Relaxed surfaces of Ti12C16Ta8Pt2Au9Pd (P-3m1)

Miller indices refer to the conventional cell with roughly a = 6.2 Å, c = 18.6 Å. A slab's termination, or an adsorbate's site, needn't be the most stable one. Unless it was free, the lattice is the bulk crystal's, which may come from another functional.

A (0001) slab (9 Au, 16 C, 1 Pd, 2 Pt, 8 Ta and 12 Ti atoms), relaxed in RPBE with the first 24 atoms held:
48
Lattice="6.2392 0 0 -3.1196 5.4033 0 0 0 31.5844" pbc="T T F"
Pd 0 0 6.236
Au -1.501 2.736 6.213
Au 1.501 2.736 6.213
Au 0 5.335 6.213
Au 1.551 0.895 8.497
Au 4.689 0.895 8.497
Au 3.12 3.613 8.497
Pt 0 3.602 8.664
Ti 0 1.826 10.643
Ti -1.538 4.49 10.643
Ti 1.538 4.49 10.643
Ti 3.12 1.801 10.667
C 0 0 11.77
C 3.12 0.003 11.785
C 1.562 2.7 11.785
C 4.677 2.7 11.785
Ta 1.557 0.899 13.117
Ta 4.683 0.899 13.117
Ta 0 3.602 13.119
Ta 3.12 3.606 13.117
C 0 1.8 14.433
C 3.12 1.801 14.43
C -1.561 4.503 14.433
C 1.561 4.503 14.433
Ti 0 0 15.687
Ti 3.12 0 15.688
Ti -1.559 2.702 15.688
Ti 1.559 2.702 15.688
C 1.558 0.9 16.942
C 4.681 0.9 16.942
C 0 3.602 16.946
C 3.12 3.604 16.942
Ta 0 1.798 18.259
Ta 3.12 1.801 18.257
Ta -1.563 4.504 18.259
Ta 1.563 4.504 18.259
C 0 0 19.613
C -1.558 2.703 19.594
C 1.558 2.703 19.594
C 0 5.401 19.594
Ti 1.581 0.913 20.726
Ti 4.658 0.913 20.726
Ti 0 3.602 20.709
Ti 3.12 3.578 20.726
Pt 3.12 1.801 22.665
Au 0 1.807 22.867
Au -1.554 4.5 22.867
Au 1.554 4.5 22.867

A (0001) slab with H added as an adsorbate (9 Au, 16 C, 1 H, 1 Pd, 2 Pt, 8 Ta and 12 Ti atoms), relaxed in RPBE with the first 24 atoms held:
49
Lattice="6.2392 0 0 -3.1196 5.4033 0 0 0 31.5844" pbc="T T F"
Au 0 1.807 6.219
Au -1.555 4.5 6.219
Au 1.555 4.5 6.219
Pt 3.12 1.801 6.421
Ti 1.58 0.912 8.359
Ti 4.659 0.912 8.359
Ti 0 3.602 8.376
Ti 3.12 3.578 8.359
C 0 0 9.472
C -1.558 2.703 9.491
C 1.558 2.703 9.491
C 0 5.401 9.491
Ta 0 1.797 10.826
Ta 3.12 1.801 10.828
Ta -1.563 4.505 10.826
Ta 1.563 4.505 10.826
C 1.559 0.9 12.142
C 4.681 0.9 12.142
C 0 3.602 12.14
C 3.12 3.604 12.142
Ti 0 0 13.397
Ti 3.12 0 13.397
Ti -1.56 2.702 13.397
Ti 1.56 2.702 13.397
C 0 1.8 14.652
C 3.12 1.801 14.656
C -1.561 4.504 14.652
C 1.561 4.504 14.652
Ta 1.557 0.899 15.969
Ta 4.682 0.899 15.969
Ta 0 3.602 15.968
Ta 3.12 3.606 15.968
C 0 0 17.315
C 3.12 0.004 17.299
C 1.563 2.701 17.3
C 4.676 2.701 17.3
Ti 0 1.825 18.444
Ti 3.12 1.804 18.425
Ti -1.537 4.49 18.444
Ti 1.537 4.49 18.444
Pt 0 3.619 20.421
Au 1.553 0.896 20.581
Au 4.686 0.896 20.581
Au 3.12 3.63 20.597
Pd 0 0.04 22.901
Au 1.647 2.734 22.924
Au 4.592 2.734 22.924
Au 0 5.267 22.859
H 0 1.787 23.282

A (0001) slab with H added as an adsorbate (9 Au, 16 C, 1 H, 1 Pd, 2 Pt, 8 Ta and 12 Ti atoms), relaxed in RPBE with the first 24 atoms held:
49
Lattice="6.2392 0 0 -3.1196 5.4033 0 0 0 31.5844" pbc="T T F"
Au 0 1.807 6.219
Au -1.555 4.5 6.219
Au 1.555 4.5 6.219
Pt 3.12 1.801 6.421
Ti 1.58 0.912 8.359
Ti 4.659 0.912 8.359
Ti 0 3.602 8.376
Ti 3.12 3.578 8.359
C 0 0 9.472
C -1.558 2.703 9.491
C 1.558 2.703 9.491
C 0 5.401 9.491
Ta 0 1.797 10.826
Ta 3.12 1.801 10.828
Ta -1.563 4.505 10.826
Ta 1.563 4.505 10.826
C 1.559 0.9 12.142
C 4.681 0.9 12.142
C 0 3.602 12.14
C 3.12 3.604 12.142
Ti 0 0 13.397
Ti 3.12 0 13.397
Ti -1.56 2.702 13.397
Ti 1.56 2.702 13.397
C 0 1.799 14.651
C 3.12 1.801 14.655
C -1.561 4.503 14.651
C 1.561 4.503 14.651
Ta 1.557 0.898 15.968
Ta 4.682 0.898 15.968
Ta 0 3.602 15.966
Ta 3.12 3.605 15.968
C 3.12 0.002 17.298
C 1.562 2.7 17.298
C 4.677 2.7 17.298
C 3.12 5.402 17.314
Ti 0 1.826 18.442
Ti 3.12 1.799 18.423
Ti -1.536 4.491 18.441
Ti 1.536 4.491 18.441
Pt 0 3.598 20.426
Au 1.549 0.896 20.59
Au 4.691 0.896 20.59
Au 3.12 3.615 20.57
Au -1.439 2.694 22.923
Au 1.439 2.694 22.923
Au 0 5.36 22.874
Pd 3.12 5.351 22.901
H 3.12 3.623 23.289

A (0001) slab with H added as an adsorbate (9 Au, 16 C, 1 H, 1 Pd, 2 Pt, 8 Ta and 12 Ti atoms), relaxed in RPBE with the first 24 atoms held:
49
Lattice="6.2392 0 0 -3.1196 5.4033 0 0 0 31.5844" pbc="T T F"
Pd 0 0 6.236
Au -1.501 2.736 6.213
Au 1.501 2.736 6.213
Au 0 5.335 6.213
Au 1.551 0.895 8.497
Au 4.689 0.895 8.497
Au 3.12 3.613 8.497
Pt 0 3.602 8.664
Ti 0 1.826 10.643
Ti -1.538 4.49 10.643
Ti 1.538 4.49 10.643
Ti 3.12 1.801 10.667
C 0 0 11.77
C 3.12 0.003 11.785
C 1.562 2.7 11.785
C 4.677 2.7 11.785
Ta 1.557 0.899 13.117
Ta 4.683 0.899 13.117
Ta 0 3.602 13.119
Ta 3.12 3.606 13.117
C 0 1.8 14.433
C 3.12 1.801 14.43
C -1.561 4.503 14.433
C 1.561 4.503 14.433
Ti -1.56 2.702 15.685
Ti 1.559 2.702 15.687
Ti 0 5.402 15.687
Ti 3.118 5.402 15.682
C 1.558 0.899 16.942
C 4.679 0.899 16.943
C 0 3.602 16.945
C 3.118 3.603 16.943
Ta -0.001 1.796 18.257
Ta 3.118 1.8 18.261
Ta -1.564 4.505 18.257
Ta 1.562 4.504 18.265
C 0.006 0.003 19.609
C 1.555 2.697 19.603
C 4.679 2.701 19.589
C -0.007 5.401 19.603
Ti 1.573 0.908 20.728
Ti 4.666 0.903 20.716
Ti -0.01 3.597 20.701
Ti 3.115 3.589 20.716
Pt 3.283 1.895 22.761
Au -0.09 1.834 22.911
Au -1.577 4.408 22.911
Au 1.545 4.494 22.858
H 1.833 1.058 22.965

A (0001) slab with OH added as an adsorbate (9 Au, 16 C, 1 H, 1 O, 1 Pd, 2 Pt, 8 Ta and 12 Ti atoms), relaxed in RPBE with the first 24 atoms held:
50
Lattice="6.2392 0 0 -3.1196 5.4033 0 0 0 31.5844" pbc="T T F"
Pd 0 0 6.236
Au -1.501 2.736 6.213
Au 1.501 2.736 6.213
Au 0 5.335 6.213
Au 1.551 0.895 8.497
Au 4.689 0.895 8.497
Au 3.12 3.613 8.497
Pt 0 3.602 8.664
Ti 0 1.826 10.643
Ti -1.538 4.49 10.643
Ti 1.538 4.49 10.643
Ti 3.12 1.801 10.667
C 0 0 11.77
C 3.12 0.003 11.785
C 1.562 2.7 11.785
C 4.677 2.7 11.785
Ta 1.557 0.899 13.117
Ta 4.683 0.899 13.117
Ta 0 3.602 13.119
Ta 3.12 3.606 13.117
C 0 1.8 14.433
C 3.12 1.801 14.43
C -1.561 4.503 14.433
C 1.561 4.503 14.433
Ti 0 0 15.688
Ti 3.12 0 15.683
Ti -1.56 2.702 15.682
Ti 1.56 2.702 15.682
C 1.557 0.899 16.94
C 4.682 0.899 16.94
C 0 3.602 16.945
C 3.12 3.605 16.941
Ta 0 1.796 18.256
Ta 3.12 1.801 18.25
Ta -1.565 4.505 18.258
Ta 1.565 4.505 18.258
C -1.556 2.703 19.585
C 1.556 2.703 19.585
C 0 5.4 19.584
C 3.12 5.402 19.607
Ti 1.604 0.927 20.733
Ti 4.636 0.927 20.733
Ti 3.12 3.541 20.742
Ti 0 3.602 20.688
Pt 3.12 1.781 22.73
Au 0 1.801 22.832
Au -1.559 4.497 22.831
Au 1.559 4.497 22.831
O 3.12 1.546 24.794
H 3.12 2.405 25.249

A (0001) slab with OH added as an adsorbate (9 Au, 16 C, 1 H, 1 O, 1 Pd, 2 Pt, 8 Ta and 12 Ti atoms), relaxed in RPBE with the first 24 atoms held:
50
Lattice="6.2392 0 0 -3.1196 5.4033 0 0 0 31.5844" pbc="T T F"
Pd 0 0 6.236
Au -1.501 2.736 6.213
Au 1.501 2.736 6.213
Au 0 5.335 6.213
Au 1.551 0.895 8.497
Au 4.689 0.895 8.497
Au 3.12 3.613 8.497
Pt 0 3.602 8.664
Ti 0 1.826 10.643
Ti -1.538 4.49 10.643
Ti 1.538 4.49 10.643
Ti 3.12 1.801 10.667
C 0 0 11.77
C 3.12 0.003 11.785
C 1.562 2.7 11.785
C 4.677 2.7 11.785
Ta 1.557 0.899 13.117
Ta 4.683 0.899 13.117
Ta 0 3.602 13.119
Ta 3.12 3.606 13.117
C 0 1.8 14.433
C 3.12 1.801 14.43
C -1.561 4.503 14.433
C 1.561 4.503 14.433
Ti 0 0 15.688
Ti -1.558 2.702 15.684
Ti 1.558 2.702 15.684
Ti 0 5.401 15.684
C 1.558 0.899 16.941
C 4.682 0.899 16.941
C 0 3.602 16.945
C 3.12 3.604 16.941
Ta 3.12 1.8 18.249
Ta 0 1.799 18.26
Ta -1.56 4.502 18.261
Ta 1.561 4.502 18.26
C 3.12 0.001 19.588
C 1.562 2.699 19.588
C 4.678 2.7 19.588
C -3.119 5.402 19.606
Ti 1.585 0.914 20.717
Ti 4.656 0.913 20.717
Ti 0.001 3.6 20.74
Ti 3.12 3.573 20.717
Pt 3.12 1.8 22.656
Au 0 1.818 22.854
Au -1.534 4.486 22.852
Au 1.541 4.49 22.853
O 6.233 0.004 24.482
H 6.214 0.022 25.456
